Relaxed structures from a DFT study of gaseous SiH2Et2; name: diethylsilane

They can include metastable forms and fragments. An ion may have rearranged or come apart. Learned potentials proposed many of the starting structures.

The neutral form of SiH2Et2 (4 C, 12 H and 1 Si atoms, singlet), relaxed in ωB97X-D3(BJ):
17
pbc="F F F"
Si -0.197 0.288 -1.259
H -0.661 1.601 -1.796
H 0.003 -0.637 -2.412
C 1.312 1.419 0.88
C 1.434 0.526 -0.361
H 0.913 2.413 0.621
H 0.629 0.979 1.626
H 2.284 1.572 1.376
H 1.831 -0.466 -0.084
H 2.161 0.953 -1.073
C -1.091 -1.742 0.532
C -1.508 -0.417 -0.117
H -1.885 -2.156 1.174
H -0.851 -2.503 -0.229
H -0.194 -1.617 1.161
H -2.438 -0.547 -0.697
H -1.741 0.335 0.658

The cation of SiH2Et2 (4 C, 12 H and 1 Si atoms, charge +1, doublet), relaxed in ωB97X-D3(BJ):
17
pbc="F F F"
Si -0.075 0.342 -1.392
H -0.787 1.579 -1.771
H -0.085 -0.716 -2.421
C 1.277 1.406 0.9
C 1.424 0.514 -0.338
H 0.845 2.387 0.649
H 0.642 0.935 1.667
H 2.259 1.586 1.361
H 1.823 -0.485 -0.096
H 2.148 0.958 -1.055
C -1.064 -1.736 0.542
C -1.542 -0.457 -0.021
H -1.912 -2.139 1.144
H -0.851 -2.499 -0.222
H -0.219 -1.619 1.236
H -2.311 -0.487 -0.813
H -1.573 0.431 0.629
